Relaxed point defects in ZrNiSn (F-43m)

Each is one defect in a periodic cell, named by the atoms that it adds and removes. Nearby atoms may have rearranged, and its site needn't be the most stable one. Unless it was free, the lattice is the bulk crystal's, which may come from another functional.

One interstitial Ni atom (Ni37Sn36Zr36, charge +2, atomic moments summing to 1.9 μB), relaxed in r2SCAN:
109
Lattice="0 -6.114 12.2279 12.2279 0 6.114 -6.114 12.2279 0" pbc="T T T"
Ni 1.526 1.53 1.528
Ni -1.528 4.586 1.528
Sn 0.002 -0.001 3.045
Zr 0.005 3.06 3.045
Zr 3.064 -0.002 3.053
Sn 3.058 3.057 3.054
Zr -3.056 6.118 3.056
Sn -0.004 6.116 3.061
Zr 3.055 6.115 3.056
Sn -3.053 9.167 3.057
Zr 0 9.169 3.062
Sn 0.001 12.226 3.058
Ni 1.541 -1.538 4.574
Ni -1.528 1.53 4.62
Ni 4.584 1.528 4.587
Ni 1.535 4.594 4.577
Ni -1.528 7.641 4.592
Ni 4.584 7.643 4.582
Ni 1.529 10.7 4.586
Zr 0.049 -0.049 6.065
Sn 3.067 0.002 6.112
Zr 6.12 0 6.115
Sn 9.172 -0.001 6.108
Sn 0.029 3.088 6.083
Zr 3.07 3.06 6.109
Sn 6.114 3.052 6.117
Zr 9.173 3.05 6.114
Sn -3.06 6.122 6.114
Zr 0.006 6.127 6.113
Sn 3.057 6.116 6.114
Zr 6.109 6.112 6.117
Sn 9.168 6.112 6.122
Zr -3.05 9.171 6.115
Sn 0 9.177 6.115
Zr 3.057 9.171 6.114
Sn 6.11 9.17 6.114
Ni 4.585 -1.522 7.643
Ni -1.523 1.53 7.645
Ni 1.491 1.53 7.642
Ni 7.649 1.528 7.644
Ni -1.529 4.55 7.643
Ni 4.582 4.584 7.642
Ni -4.585 7.643 7.643
Ni 1.525 7.644 7.642
Ni 7.644 7.642 7.639
Ni 4.586 10.703 7.642
Zr 0.006 -3.069 9.174
Sn 3.058 -3.054 9.169
Zr 6.114 -3.054 9.17
Sn 0.03 -0.029 9.201
Zr 3.071 -0.003 9.175
Sn 6.117 0.003 9.168
Zr 9.17 -0.007 9.159
Sn -3.089 3.087 9.199
Zr 0.051 3.107 9.222
Sn 3.066 3.06 9.172
Zr 6.115 3.056 9.166
Sn 9.171 3.058 9.16
Zr -3.06 6.126 9.176
Sn 0 6.125 9.173
Zr 3.061 6.12 9.172
Sn 6.11 6.117 9.167
Sn 3.057 9.17 9.168
Zr 6.116 9.167 9.166
Ni 1.536 -1.535 10.707
Ni 7.635 -1.535 10.692
Ni -1.53 1.529 10.662
Ni 4.585 1.529 10.699
Ni -4.594 4.594 10.706
Ni 1.539 4.597 10.712
Ni 7.632 4.596 10.689
Ni -1.53 7.643 10.696
Ni 4.586 7.646 10.702
Zr 0 -6.113 12.225
Sn -0.002 -3.059 12.224
Zr 3.06 -3.059 12.229
Sn 6.111 -3.059 12.227
Zr 9.17 -3.068 12.226
Zr 0.003 -0.005 12.241
Sn 3.053 0.001 12.229
Zr 6.103 -0.007 12.223
Sn 9.141 -0.029 12.197
Zr -3.061 3.06 12.24
Sn -0.003 3.059 12.238
Zr 3.057 3.055 12.234
Sn 6.102 3.056 12.225
Zr 9.123 3.103 12.18
Sn -3.057 6.115 12.229
Zr 0.003 6.118 12.234
Sn 3.059 6.113 12.232
Zr 6.111 6.113 12.228
Sn 6.116 9.161 12.225
Ni 7.645 -4.584 13.757
Ni 4.586 -1.525 13.755
Ni 10.701 -1.492 13.757
Ni 1.522 1.528 13.756
Ni 7.676 1.527 13.755
Ni -1.527 4.584 13.754
Ni 4.587 4.58 13.757
Zr 6.112 -3.064 15.285
Sn 9.169 -3.068 15.283
Sn 6.101 -0.003 15.285
Zr 9.123 -0.049 15.332
Sn 3.05 3.055 15.286
Zr 6.102 3.057 15.289
Zr 3.06 6.108 15.285
Sn 6.111 6.11 15.281
Ni 10.702 -4.584 16.807
Ni 7.632 -1.539 16.823

Sn in place of one Ni atom (Ni35Sn37Zr36, charge +4), relaxed in r2SCAN:
108
Lattice="0 -6.114 12.2279 12.2279 0 6.114 -6.114 12.2279 0" pbc="T T T"
Sn 1.531 1.528 1.528
Ni -1.531 4.582 1.536
Sn -3.058 9.123 3.045
Zr -3.059 6.094 3.056
Sn 0 6.161 3.058
Zr 0.003 9.19 3.068
Sn -0.126 -0.122 3.174
Zr 3.193 -0.134 3.191
Zr -0.138 3.191 3.197
Sn 3.173 3.179 3.177
Ni 1.537 -1.529 4.579
Ni -1.536 1.533 4.588
Ni 4.58 1.522 4.587
Ni 1.516 4.59 4.591
Ni -1.527 7.645 4.582
Ni 4.581 7.643 4.581
Ni 1.527 10.704 4.586
Zr 6.096 -0.01 6.116
Sn 9.122 -0.003 6.114
Zr 9.116 3.041 6.118
Sn 6.089 3.055 6.115
Sn -3.054 6.11 6.088
Zr -0.002 6.12 6.119
Sn 3.057 6.116 6.117
Zr 6.11 6.094 6.111
Sn 6.113 9.12 6.107
Zr -3.045 9.169 6.095
Sn -0.001 9.171 6.114
Zr 3.052 9.164 6.109
Zr 0.001 0.005 6.166
Sn 3.044 0.001 6.163
Sn -0.006 3.055 6.164
Zr 3.041 3.053 6.171
Ni 4.582 -1.529 7.641
Ni 7.614 1.522 7.64
Ni -1.533 4.591 7.64
Ni 4.572 4.578 7.644
Ni -4.577 7.646 7.614
Ni 1.526 7.647 7.638
Ni 7.644 7.618 7.637
Ni 4.582 10.695 7.63
Ni 1.523 1.529 7.669
Zr 0.016 -3.062 9.117
Sn 3.059 -3.058 9.123
Zr -3.055 6.118 9.112
Sn -0.01 0.002 9.193
Zr 3.057 0.003 9.191
Sn 6.088 -0.004 9.175
Zr 9.114 -0.002 9.165
Sn 9.117 3.044 9.168
Sn -3.055 3.055 9.166
Zr -0.003 3.063 9.192
Sn 3.047 3.062 9.196
Zr 6.089 3.051 9.175
Sn 0.003 6.113 9.167
Zr 3.056 6.116 9.168
Sn 6.109 6.088 9.161
Zr 6.119 9.113 9.155
Zr 0.006 9.174 9.164
Sn 3.053 9.167 9.17
Ni 1.537 -1.525 10.705
Ni 7.641 -1.523 10.694
Ni -1.532 1.531 10.71
Ni 4.58 1.533 10.707
Ni -4.591 4.585 10.694
Ni 1.531 4.6 10.706
Ni 7.639 4.579 10.693
Ni 4.594 7.641 10.685
Ni -1.523 7.654 10.694
Sn -0.121 -2.938 12.109
Zr 3.199 -2.919 12.093
Sn -2.935 5.996 12.103
Sn 6.165 -3.053 12.229
Zr 9.194 -3.054 12.222
Zr 6.118 0.008 12.226
Sn 9.166 -0.004 12.229
Zr 0.005 0.054 12.242
Sn 3.054 0.052 12.241
Zr -3.06 3.004 12.229
Sn 0.001 3.081 12.23
Zr 3.062 3.082 12.234
Sn 6.112 3.058 12.226
Zr 9.162 3.058 12.231
Zr 0.059 6.129 12.231
Sn 3.083 6.123 12.222
Zr 6.122 6.109 12.203
Sn 6.117 9.17 12.204
Ni 7.671 -4.578 13.757
Ni 4.589 -1.522 13.751
Ni 10.711 -1.526 13.755
Ni 7.64 1.53 13.755
Ni 1.526 1.557 13.764
Ni -1.526 4.592 13.765
Ni 4.593 4.592 13.752
Sn 6.126 6.116 15.231
Sn 6.163 -6.101 15.283
Zr 6.168 -3.058 15.279
Sn 9.193 -3.048 15.283
Sn 6.116 0.003 15.288
Zr 9.167 0.004 15.28
Zr 3.054 0.057 15.286
Sn 3.061 3.081 15.288
Zr 6.113 3.052 15.276
Zr 3.078 6.113 15.281
Ni 10.705 -4.595 16.811
Ni 7.64 -1.539 16.811
Zr 5.983 5.976 18.206
Sn 9.168 -0.023 18.332

One interstitial Ni atom (Ni37Sn36Zr36, charge +4), relaxed in r2SCAN:
109
Lattice="0 -6.114 12.2279 12.2279 0 6.114 -6.114 12.2279 0" pbc="T T T"
Ni 1.526 1.53 1.525
Ni -1.529 4.585 1.526
Sn 0.005 0 3.043
Zr 0.005 3.058 3.039
Zr 3.064 -0.004 3.051
Sn 3.059 3.06 3.053
Zr -3.058 6.113 3.053
Sn -0.005 6.117 3.06
Zr 3.05 6.113 3.053
Sn -3.052 9.168 3.058
Zr -0.002 9.163 3.064
Ni 1.541 -1.538 4.574
Ni -1.527 1.529 4.621
Ni 4.585 1.526 4.585
Ni 1.533 4.592 4.578
Ni -1.529 7.637 4.594
Ni 4.581 7.643 4.582
Ni 1.528 10.698 4.586
Zr 0.052 -0.042 6.065
Sn 3.07 0.002 6.107
Zr 6.123 -0.004 6.114
Sn 9.173 0.001 6.105
Zr 9.174 3.046 6.111
Sn 0.034 3.092 6.077
Zr 3.076 3.058 6.107
Sn 6.118 3.055 6.115
Sn -3.061 6.117 6.109
Zr 0.009 6.125 6.11
Sn 3.059 6.117 6.114
Zr 6.108 6.11 6.115
Sn 9.166 6.112 6.12
Sn -6.108 9.167 6.106
Zr -3.046 9.168 6.115
Sn 0.002 9.179 6.114
Zr 3.056 9.166 6.114
Sn 6.11 9.173 6.114
Ni 4.586 -1.524 7.643
Ni -1.522 1.527 7.643
Ni 1.494 1.529 7.641
Ni 7.651 1.526 7.642
Ni -1.528 4.531 7.642
Ni 4.583 4.583 7.642
Ni -4.585 7.641 7.64
Ni 1.523 7.641 7.643
Ni 7.644 7.641 7.638
Ni 4.586 10.702 7.64
Zr 0.01 -3.076 9.174
Sn 3.061 -3.052 9.169
Sn 0.035 -0.022 9.207
Zr 3.075 -0.008 9.172
Sn 6.119 0.006 9.168
Zr 9.17 -0.014 9.154
Sn -3.094 3.092 9.2
Zr 0.056 3.095 9.223
Sn 3.072 3.067 9.174
Zr 6.116 3.05 9.161
Sn 9.171 3.062 9.158
Zr -3.061 6.124 9.176
Sn 0.002 6.121 9.174
Zr 3.062 6.118 9.171
Sn 6.111 6.119 9.167
Zr 0 9.17 9.167
Sn 3.057 9.171 9.167
Zr 6.114 9.163 9.163
Ni 1.535 -1.535 10.705
Ni 7.635 -1.537 10.691
Ni -1.533 1.53 10.658
Ni 4.583 1.527 10.697
Ni -4.594 4.594 10.702
Ni 1.538 4.594 10.71
Ni 7.633 4.592 10.689
Ni -1.53 7.64 10.693
Ni 4.587 7.646 10.703
Sn -0.001 -3.057 12.223
Zr 3.061 -3.063 12.228
Sn 6.111 -3.058 12.226
Zr 9.168 -3.073 12.222
Zr 0.001 -0.01 12.243
Sn 3.052 0.004 12.229
Zr 6.098 -0.013 12.221
Sn 9.138 -0.025 12.191
Zr 3.052 3.049 12.234
Zr -3.065 3.059 12.242
Sn -0.003 3.065 12.241
Sn 6.096 3.062 12.22
Zr 9.114 3.085 12.176
Sn -3.056 6.117 12.23
Zr 0.003 6.116 12.234
Sn 3.058 6.115 12.23
Zr 6.108 6.109 12.227
Ni 7.647 -4.584 13.757
Ni 4.583 -1.526 13.753
Ni 10.704 -1.479 13.756
Ni 1.518 1.527 13.755
Ni 7.67 1.526 13.753
Ni -1.528 4.582 13.754
Ni 4.584 4.58 13.755
Sn 6.117 -6.114 15.285
Zr 6.111 -3.068 15.282
Sn 9.167 -3.06 15.284
Sn 6.097 -0.002 15.287
Zr 9.117 -0.039 15.329
Sn 3.046 3.058 15.286
Zr 6.094 3.053 15.285
Zr 3.059 6.103 15.283
Sn 6.11 6.111 15.28
Ni 10.702 -4.583 16.802
Ni 7.632 -1.539 16.818
Zr 6.113 6.113 18.335

Sn in place of one Ni atom (Ni35Sn37Zr36, charge +3, atomic moments summing to 0.8 μB), relaxed in r2SCAN:
108
Lattice="0 -6.114 12.2279 12.2279 0 6.114 -6.114 12.2279 0" pbc="T T T"
Sn 1.517 1.56 1.542
Ni -1.535 4.586 1.535
Sn -3.057 9.118 3.047
Zr -3.059 6.093 3.059
Sn -0.001 6.169 3.06
Zr 0.004 9.189 3.069
Sn -0.127 -0.127 3.178
Zr 3.185 -0.131 3.181
Zr -0.154 3.206 3.213
Sn 3.177 3.19 3.185
Ni 1.544 -1.533 4.579
Ni -1.539 1.529 4.595
Ni 4.578 1.518 4.584
Ni 1.518 4.594 4.596
Ni -1.527 7.645 4.583
Ni 4.581 7.639 4.581
Ni 1.53 10.705 4.586
Zr 6.1 -0.011 6.116
Sn 9.126 -0.005 6.111
Zr 9.118 3.043 6.119
Sn 6.086 3.052 6.112
Sn -3.055 6.107 6.089
Zr -0.004 6.119 6.121
Sn 3.056 6.113 6.116
Zr 6.111 6.093 6.113
Sn 9.166 6.089 6.105
Sn 6.11 9.115 6.104
Sn -6.107 9.17 6.088
Zr -3.045 9.167 6.097
Sn 0 9.171 6.113
Zr 3.052 9.163 6.11
Zr -0.001 0.003 6.165
Sn 3.045 -0.001 6.162
Sn -0.009 3.059 6.175
Zr 3.043 3.055 6.171
Ni 4.582 -1.528 7.639
Ni 7.615 1.52 7.639
Ni -1.533 4.591 7.648
Ni 4.572 4.577 7.645
Ni -4.577 7.644 7.617
Ni 1.528 7.647 7.639
Ni 7.642 7.619 7.637
Ni 4.585 10.692 7.625
Ni 1.524 1.529 7.669
Zr 0.016 -3.061 9.117
Sn 3.062 -3.056 9.118
Zr -3.052 6.114 9.121
Zr 6.121 -3.053 9.165
Sn -0.007 0.001 9.197
Zr 3.058 0.002 9.19
Sn 6.088 -0.006 9.175
Zr 9.12 -0.003 9.17
Zr 6.09 3.048 9.175
Sn 9.108 3.046 9.173
Sn -3.057 3.054 9.17
Zr -0.002 3.062 9.194
Sn 3.046 3.062 9.2
Sn 0.003 6.114 9.171
Zr 3.055 6.116 9.17
Sn 6.108 6.085 9.16
Zr 6.119 9.114 9.159
Sn 3.056 9.17 9.168
Ni 1.541 -1.524 10.703
Ni 7.646 -1.524 10.694
Ni -1.532 1.53 10.712
Ni 4.58 1.534 10.708
Ni -4.599 4.578 10.693
Ni 1.534 4.6 10.708
Ni 7.633 4.578 10.694
Ni 4.596 7.64 10.684
Ni -1.519 7.653 10.69
Sn -0.125 -2.928 12.102
Zr 3.2 -2.921 12.091
Sn -2.937 5.992 12.102
Sn 6.17 -3.051 12.222
Zr 9.194 -3.056 12.224
Zr 6.12 0.008 12.225
Sn 9.169 -0.005 12.23
Zr 0.003 0.056 12.24
Sn 3.056 0.054 12.238
Zr -3.058 3.006 12.227
Sn 0.002 3.084 12.234
Zr 3.063 3.081 12.236
Sn 6.113 3.056 12.226
Zr 9.165 3.06 12.231
Zr 0.052 6.124 12.227
Sn 3.084 6.124 12.222
Zr 6.123 6.109 12.206
Ni 4.591 -1.522 13.75
Ni 7.669 -4.579 13.757
Ni 10.713 -1.527 13.757
Ni 7.641 1.529 13.755
Ni 1.528 1.557 13.765
Ni -1.526 4.587 13.769
Ni 4.594 4.591 13.751
Sn 6.124 6.111 15.232
Zr 6.168 -3.059 15.278
Sn 9.197 -3.05 15.285
Sn 6.116 -0.003 15.287
Zr 9.168 0.004 15.28
Zr 3.056 0.055 15.29
Zr 6.113 3.05 15.275
Sn 3.063 3.084 15.288
Sn 0.049 6.121 15.282
Zr 3.076 6.115 15.28
Ni 10.709 -4.598 16.812
Ni 7.641 -1.542 16.811
Zr 5.997 5.981 18.215

One interstitial Sn atom (Ni36Sn37Zr36, charge +4), relaxed in r2SCAN:
109
Lattice="0 -6.114 12.2279 12.2279 0 6.114 -6.114 12.2279 0" pbc="T T T"
Ni 1.526 1.532 1.526
Ni -1.524 4.586 1.529
Sn 0.006 -0.004 3.025
Zr 3.073 0 3.047
Zr 0.008 3.061 3.021
Sn 3.06 3.056 3.053
Zr -3.055 6.124 3.059
Sn -0.008 6.119 3.071
Sn -3.049 9.164 3.065
Zr -0.002 9.171 3.071
Sn 0.004 12.223 3.06
Ni 1.566 4.625 4.549
Ni 1.555 -1.548 4.564
Ni -1.524 1.531 4.628
Ni 4.588 1.529 4.586
Ni -1.526 7.644 4.601
Ni 4.581 7.644 4.581
Ni 1.529 10.7 4.585
Zr 0.115 -0.107 6.004
Sn 0.105 3.162 6.012
Sn 3.093 0.004 6.109
Zr 6.129 0.002 6.113
Sn 9.175 -0.005 6.094
Sn 6.122 3.048 6.12
Zr 9.178 3.043 6.11
Zr 3.097 3.062 6.109
Sn -3.064 6.143 6.115
Sn 3.058 6.12 6.116
Zr 6.102 6.113 6.121
Sn 9.163 6.107 6.146
Zr 0.007 6.153 6.118
Zr -3.041 9.175 6.119
Sn 0.004 9.19 6.117
Zr 3.057 9.172 6.113
Sn 6.107 9.167 6.116
Ni 4.588 -1.515 7.644
Sn -1.531 1.53 7.643
Ni 1.486 1.531 7.644
Ni 7.658 1.527 7.64
Ni -1.531 4.539 7.645
Ni 4.583 4.584 7.643
Ni -4.584 7.644 7.646
Ni 1.525 7.647 7.642
Ni 7.645 7.642 7.64
Ni 4.586 10.703 7.638
Zr 9.176 -0.007 9.13
Sn 9.171 3.061 9.138
Zr 0.007 -3.093 9.172
Zr 6.109 -3.052 9.163
Sn 3.061 -3.045 9.169
Zr 3.096 0 9.175
Sn 6.128 0.008 9.164
Sn 3.086 3.065 9.177
Zr 6.116 3.056 9.16
Sn 0.002 6.146 9.177
Zr 3.067 6.127 9.172
Sn 6.106 6.12 9.164
Zr -3.06 6.151 9.179
Sn 3.059 9.168 9.165
Zr 6.115 9.163 9.159
Sn 0.104 -0.104 9.273
Sn -3.167 3.157 9.276
Zr 0.109 3.164 9.284
Ni 1.566 -1.564 10.736
Ni 7.608 -1.565 10.661
Ni -1.531 1.526 10.656
Ni 4.585 1.526 10.699
Ni -4.625 4.622 10.736
Ni 1.548 4.61 10.724
Ni 7.62 4.608 10.677
Ni -1.531 7.644 10.696
Ni 4.586 7.646 10.704
Sn 9.066 -0.101 12.118
Zr 9.062 3.165 12.116
Sn -0.002 -3.061 12.216
Zr 3.067 -3.065 12.236
Sn 6.111 -3.062 12.227
Zr 9.171 -3.094 12.225
Sn 3.044 0.001 12.232
Zr 6.077 -0.009 12.223
Zr 3.055 3.051 12.241
Sn 6.082 3.054 12.222
Sn -3.057 6.116 12.231
Zr 0.001 6.124 12.242
Sn 3.063 6.105 12.237
Zr 6.104 6.113 12.228
Sn 6.121 9.142 12.221
Zr 0 -0.005 12.265
Zr -3.062 3.061 12.267
Sn -0.004 3.062 12.261
Ni 7.647 -4.587 13.756
Ni 4.584 -1.526 13.753
Ni 10.701 -1.479 13.754
Ni 1.514 1.527 13.759
Ni 7.688 1.525 13.755
Ni -1.528 4.585 13.757
Ni 4.585 4.571 13.758
Zr 6.106 -3.071 15.283
Sn 9.165 -3.091 15.282
Zr 3.054 0.007 15.279
Sn 6.081 -0.007 15.286
Sn 3.036 3.053 15.288
Zr 6.074 3.054 15.291
Zr 3.059 6.1 15.282
Sn 6.108 6.101 15.277
Zr 9.061 -0.114 15.394
Ni 10.703 -4.587 16.8
Ni 7.62 -1.554 16.834
Zr 12.223 -6.108 18.339

One Zr vacancy (Ni36Sn36Zr35, charge -4), relaxed in r2SCAN:
107
Lattice="0 -6.114 12.2279 12.2279 0 6.114 -6.114 12.2279 0" pbc="T T T"
Ni -1.523 4.588 1.521
Ni 1.611 1.611 1.608
Sn 0.004 -0.002 2.906
Zr 3.047 0.013 3.043
Zr 0.017 3.042 3.038
Sn 6.11 0.003 3.058
Sn 3.08 3.082 3.079
Zr -3.057 6.115 3.054
Sn 0 6.107 3.054
Zr 3.061 6.125 3.062
Sn -3.063 9.175 3.052
Zr 0 9.174 3.056
Ni 1.527 -1.523 4.585
Ni -1.518 1.525 4.577
Ni 4.606 1.542 4.6
Ni 1.538 4.602 4.598
Ni -1.527 7.642 4.587
Ni 4.589 7.651 4.594
Ni 1.527 10.707 4.591
Zr 0.009 -0.002 6.069
Sn 3.076 0.001 6.102
Zr 6.159 0.005 6.116
Sn 9.319 0.003 6.113
Zr 9.189 3.046 6.101
Zr -3.051 3.053 6.101
Sn 0.008 3.051 6.099
Zr 3.068 3.061 6.118
Sn 6.128 3.08 6.119
Sn -3.061 6.113 6.12
Zr 0.001 6.114 6.113
Sn 3.061 6.129 6.123
Zr 6.115 6.158 6.121
Zr -3.06 9.171 6.113
Sn 0.005 9.173 6.114
Zr 3.071 9.19 6.129
Sn 6.115 9.318 6.117
Ni 4.59 -1.528 7.641
Ni 1.539 1.527 7.635
Ni 7.645 1.53 7.639
Ni -1.517 4.576 7.627
Ni -4.593 7.637 7.64
Ni 7.637 7.643 7.642
Ni 4.587 4.594 7.653
Ni 1.512 7.63 7.653
Ni 4.505 10.62 7.722
Sn 0.004 -0.015 9.147
Sn -3.037 3.035 9.146
Zr -0.014 -3.075 9.181
Sn 3.047 -3.065 9.171
Zr 6.101 -3.063 9.175
Zr 3.059 -0.01 9.169
Sn 6.12 0.002 9.167
Zr 9.19 -0.011 9.153
Zr 0.004 3.048 9.166
Sn 3.058 3.054 9.173
Zr 6.124 3.059 9.172
Sn 9.178 3.056 9.163
Zr -3.075 6.101 9.186
Sn -0.016 6.103 9.176
Zr 3.052 6.111 9.181
Sn 6.111 6.125 9.189
Sn 3.03 9.149 9.192
Zr 6.101 9.186 9.159
Ni -4.507 4.505 10.621
Ni 1.524 -1.529 10.697
Ni 7.624 -1.534 10.707
Ni -1.515 1.51 10.686
Ni 4.585 1.53 10.699
Ni 1.521 4.576 10.701
Ni 7.641 4.587 10.704
Ni -1.537 7.634 10.704
Ni 4.571 7.63 10.719
Sn -0.001 -3.205 12.224
Zr 3.039 -3.074 12.24
Sn 6.093 -3.059 12.229
Zr 9.164 -3.06 12.228
Sn -3.058 0.003 12.225
Zr 0.001 -0.044 12.221
Sn 3.052 -0.007 12.225
Zr 6.114 0.001 12.228
Sn 9.172 -0.002 12.207
Sn -0.013 3.038 12.225
Zr -3.072 3.068 12.215
Zr 3.055 3.056 12.237
Sn 6.111 3.061 12.234
Sn -3.211 6.11 12.23
Zr -0.045 6.107 12.23
Sn 3.031 6.109 12.242
Sn 6.11 9.169 12.224
Zr 6.107 6.113 12.27
Ni 7.62 -4.578 13.748
Ni 10.694 -1.519 13.734
Ni 7.649 1.522 13.738
Ni 4.593 -1.509 13.762
Ni 1.527 1.525 13.755
Ni -1.529 4.587 13.752
Ni 4.584 4.59 13.759
Zr 6.115 -3.049 15.288
Sn 9.147 -3.033 15.261
Sn 6.114 0.021 15.287
Zr 9.175 -0.001 15.277
Sn 3.056 3.065 15.292
Zr 6.127 3.076 15.302
Zr 3.068 6.128 15.302
Sn 6.11 6.114 15.431
Ni 10.617 -4.503 16.732
Ni 7.633 -1.505 16.807

Ni in place of one Sn atom (Ni37Sn35Zr36, charge -4), relaxed in r2SCAN:
108
Lattice="0 -6.114 12.2279 12.2279 0 6.114 -6.114 12.2279 0" pbc="T T T"
Ni 1.472 1.478 1.472
Ni -1.513 4.603 1.52
Sn 0 0 3.046
Zr 0.001 9.169 3.048
Zr 3.06 0.236 3.056
Zr 0.226 3.061 3.056
Ni 3.054 3.053 3.059
Zr 3.06 5.884 3.052
Zr -3.046 6.135 3.053
Sn -0.004 6.125 3.066
Sn -3.056 9.252 3.064
Sn 0 12.218 3.067
Ni 1.52 -1.508 4.597
Ni -1.505 1.527 4.592
Ni 4.645 1.475 4.64
Ni 1.477 4.642 4.636
Ni 4.595 7.622 4.585
Ni -1.546 7.668 4.589
Ni 1.543 10.676 4.581
Zr 3.063 3.057 5.884
Sn -0.004 -3.045 6.117
Zr 0.019 0.016 6.103
Sn 3.071 -0.003 6.121
Zr 6.133 -0.017 6.129
Sn 9.171 -0.009 6.109
Sn 6.125 3.044 6.115
Zr -3.041 3.061 6.106
Sn 0.001 3.069 6.117
Zr 9.176 3.064 6.113
Sn -3.063 6.126 6.119
Zr -0.013 6.129 6.128
Sn 3.049 6.113 6.114
Zr 6.105 6.096 6.096
Zr -3.065 9.184 6.134
Sn -0.002 9.17 6.121
Zr 3.063 9.154 6.103
Sn 6.113 9.155 6.107
Ni 1.522 1.521 7.626
Ni 4.604 4.595 7.624
Ni 7.649 7.652 7.642
Ni 4.581 10.683 7.638
Ni 4.584 -1.542 7.667
Ni 7.67 1.532 7.655
Ni -1.538 4.594 7.656
Ni -4.596 7.648 7.651
Ni 1.528 7.649 7.658
Sn 3.066 3.056 9.09
Zr -0.017 -3.053 9.18
Sn 3.045 -3.058 9.249
Zr 6.11 -3.061 9.187
Sn -0.001 -0.001 9.169
Zr 3.05 0.001 9.17
Sn 6.124 0.003 9.169
Zr 9.19 0.008 9.173
Sn -3.055 3.055 9.17
Zr 0.012 3.051 9.165
Zr 6.139 3.066 9.159
Sn 9.249 3.069 9.17
Zr -3.058 6.122 9.184
Sn -0.004 6.116 9.184
Zr 3.066 6.105 9.164
Sn 6.12 6.118 9.157
Sn 3.06 9.166 9.172
Zr 6.123 9.177 9.175
Ni 1.513 -1.519 10.714
Ni 7.661 -1.525 10.693
Ni -1.524 1.527 10.7
Ni 4.592 1.546 10.674
Ni -4.59 4.571 10.688
Ni 1.531 4.581 10.689
Ni 7.653 4.598 10.695
Ni -1.525 7.634 10.722
Ni 4.591 7.639 10.703
Sn -0.009 -3.067 12.223
Zr 9.167 -3.061 12.236
Sn 6.116 -3.05 12.227
Sn -3.056 0.002 12.228
Zr 0.017 -0.014 12.241
Sn 3.069 0.004 12.216
Zr 6.133 0.015 12.21
Sn 9.187 0.004 12.226
Zr 3.056 3.047 12.206
Zr -3.049 3.06 12.235
Sn 0.001 3.056 12.226
Sn 6.121 3.061 12.215
Sn -3.069 6.11 12.227
Zr -0.013 6.124 12.243
Sn 3.046 6.108 12.221
Zr 6.113 6.116 12.225
Zr 3.056 -3.055 12.455
Ni 7.626 -4.599 13.748
Ni 4.641 -1.475 13.701
Ni 1.523 1.513 13.738
Ni 7.659 1.541 13.748
Ni -1.52 4.602 13.745
Ni 4.583 4.577 13.744
Ni 10.692 -1.529 13.761
Zr 5.896 -3.06 15.286
Sn 9.094 -3.067 15.283
Sn 6.119 -0.001 15.27
Zr 9.17 -0.008 15.289
Sn 3.057 2.978 15.27
Zr 6.109 3.045 15.281
Zr 3.047 6.091 15.275
Sn 6.103 6.108 15.277
Ni 10.679 -4.589 16.796
Ni 7.631 -1.52 16.819
Zr 6.1 6.097 18.326
